Relaxed crystal structures

Cu6Hg3As4S12 (R3), relaxed in HSE06:
{"group": "R3", "cell": {"a": 13.85, "c": 9.381}, "sites": [["Cu", "9b", 0.0368, 0.5959, 0], ["Cu", "9b", 0.051, 0.1548, 0.6767], ["Hg", "9b", 0.1094, 0.3621, 0.9979], ["As", "3a", 0, 0, 0.3129], ["As", "9b", 0.17, 0.1162, 0.9921], ["S", "9b", 0.0411, 0.6113, 0.7508], ["S", "9b", 0.054, 0.1641, 0.4271], ["S", "9b", 0.1107, 0.3482, 0.7223], ["S", "9b", 0.1943, 0.1309, 0.7542]]}

Hg3S2Cl2 (I213), relaxed in HSE06:
{"group": "I2_13", "cell": {"a": 9.121}, "sites": [["Hg", "12b", 0.302, 0, 0.25], ["S", "8a", 0.2612, 0.2612, 0.2612], ["Cl", "8a", 0.0071, 0.0071, 0.0071]]}

Tl2HgSnS4 (I-42m), relaxed in HSE06:
{"group": "I-42m", "cell": {"a": 7.939, "c": 6.805}, "sites": [["Tl", "4c", 0, 0.5, 0], ["Hg", "2b", 0, 0, 0.5], ["Sn", "2a", 0, 0, 0], ["S", "8i", 0.1641, 0.1641, 0.2279]]}

HgTaS2 (P-6m2), relaxed in HSE06:
{"group": "P-6m2", "cell": {"a": 3.313, "c": 9.659}, "sites": [["Ta", "1a", 0, 0, 0], ["S", "2h", "1/3", "2/3", 0.1614], ["Hg", "1f", "2/3", "1/3", 0.5]]}

HgTaWS4 (Amm2), relaxed in HSE06:
{"group": "Amm2", "cell": {"a": 10.413, "b": 6.488, "c": 11.237}, "sites": [["Ta", "4d", 0, 0.2578, 0], ["W", "2a", 0, 0, 0.255], ["W", "2a", 0, 0, 0.7515], ["S", "4c", 0.1431, 0, 0.0877], ["S", "4c", 0.1526, 0, 0.588], ["S", "8f", 0.1493, 0.2508, 0.3323], ["Hg", "4c", 0.3737, 0, 0.1341]]}

HgW2AsS3 (P-6m2), relaxed in r2SCAN:
{"group": "P-6m2", "cell": {"a": 6.513, "c": 10.822}, "sites": [["W", "3j", 0.1741, 0.8259, 0], ["W", "1e", "2/3", "1/3", 0], ["As", "2g", 0, 0, 0.1436], ["S", "6n", 0.5013, 0.4987, 0.1434], ["Hg", "2g", 0, 0, 0.3775]]}

HgW2AsS3 (P-6m2), relaxed in HSE06:
{"group": "P-6m2", "cell": {"a": 6.469, "c": 10.844}, "sites": [["W", "3j", 0.1736, 0.8264, 0], ["W", "1e", "2/3", "1/3", 0], ["As", "2g", 0, 0, 0.1443], ["S", "6n", 0.5013, 0.4987, 0.1426], ["Hg", "2g", 0, 0, 0.3777]]}

HgW2PS3 (P-6m2), relaxed in HSE06:
{"group": "P-6m2", "cell": {"a": 6.406, "c": 10.487}, "sites": [["W", "3j", 0.1707, 0.8293, 0], ["W", "1e", "2/3", "1/3", 0], ["P", "2g", 0, 0, 0.1411], ["S", "6n", 0.5014, 0.4986, 0.1482], ["Hg", "2g", 0, 0, 0.3739]]}

Hg3W7P2S12 (P-6), relaxed in HSE06:
{"group": "P-6", "cell": {"a": 8.43, "c": 13.237}, "sites": [["W", "3j", 0.1966, 0.2462, 0], ["W", "3j", 0.6192, 0.5229, 0], ["W", "1c", "1/3", "2/3", 0], ["P", "2g", 0, 0, 0.1114], ["S", "6l", 0.2885, 0.8581, 0.1174], ["S", "6l", 0.7138, 0.1442, 0.1175], ["Hg", "2g", 0, 0, 0.2977], ["Hg", "1b", 0, 0, 0.5]]}

CuHgSI (Pna21), relaxed in HSE06:
{"group": "Pna2_1", "cell": {"a": 7.234, "b": 8.482, "c": 7.056}, "sites": [["Hg", "4a", 0.0321, 0.0443, 0], ["Cu", "4a", 0.0861, 0.6384, 0.8871], ["S", "4a", 0.1059, 0.1543, 0.3034], ["I", "4a", 0.088, 0.6226, 0.2761]]}

Hg3W7As2S12 (P-6), relaxed in HSE06:
{"group": "P-6", "cell": {"a": 8.471, "c": 13.604}, "sites": [["W", "3j", 0.2006, 0.2514, 0], ["W", "3j", 0.6205, 0.5237, 0], ["W", "1c", "1/3", "2/3", 0], ["As", "2g", 0, 0, 0.1152], ["S", "6l", 0.2893, 0.8576, 0.1141], ["S", "6l", 0.7117, 0.1439, 0.1141], ["Hg", "2g", 0, 0, 0.3029], ["Hg", "1b", 0, 0, 0.5]]}

Hg3W7As2S12 (P-6), relaxed in HSE06:
{"group": "P-6", "cell": {"a": 8.465, "c": 10.872}, "sites": [["W", "3j", 0.1999, 0.2504, 0], ["W", "3j", 0.6202, 0.5235, 0], ["W", "1c", "1/3", "2/3", 0], ["As", "2g", 0, 0, 0.1451], ["S", "6l", 0.2894, 0.8578, 0.1427], ["S", "6l", 0.7119, 0.144, 0.1428], ["Hg", "2g", 0, 0, 0.3784], ["Hg", "1d", "1/3", "2/3", 0.5]]}

Hg3W7As2S12 (P1), relaxed in HSE06:
{"group": "P1", "cell": {"a": 8.456, "b": 8.46, "c": 11.703, "alpha": 73.09, "beta": 109.45, "gamma": 119.98}, "sites": [["W", "1a", 0.195, 0.244, 0], ["W", "1a", 0.7573, 0.9526, 0], ["W", "1a", 0.0435, 0.8039, -0.0002], ["W", "1a", 0.6206, 0.5243, 0.0004], ["W", "1a", 0.4815, 0.103, -0.0011], ["W", "1a", 0.9052, 0.3811, -0.0005], ["W", "1a", 0.3353, 0.6634, -0.0014], ["As", "1a", 0.0523, 0.9666, 0.1507], ["As", "1a", 0.2353, 0.8934, 0.8486], ["S", "1a", 0.3356, 0.8263, 0.136], ["S", "1a", 0.1924, 0.3973, 0.1417], ["S", "1a", 0.6212, 0.6817, 0.142], ["S", "1a", 0.7642, 0.1121, 0.1419], ["S", "1a", 0.9058, 0.5354, 0.1423], ["S", "1a", 0.4796, 0.256, 0.1421], ["S", "1a", 0.9519, 0.0325, 0.8628], ["S", "1a", 0.093, 0.4612, 0.857], ["S", "1a", 0.5239, 0.7458, 0.8573], ["S", "1a", 0.6669, 0.1787, 0.857], ["S", "1a", 0.8056, 0.6015, 0.8575], ["S", "1a", 0.382, 0.3223, 0.8574], ["Hg", "1a", 0.1159, 0.9396, 0.3806], ["Hg", "1a", 0.1729, 0.9248, 0.6181], ["Hg", "1a", 0.2488, 0.6144, 0.4598]]}
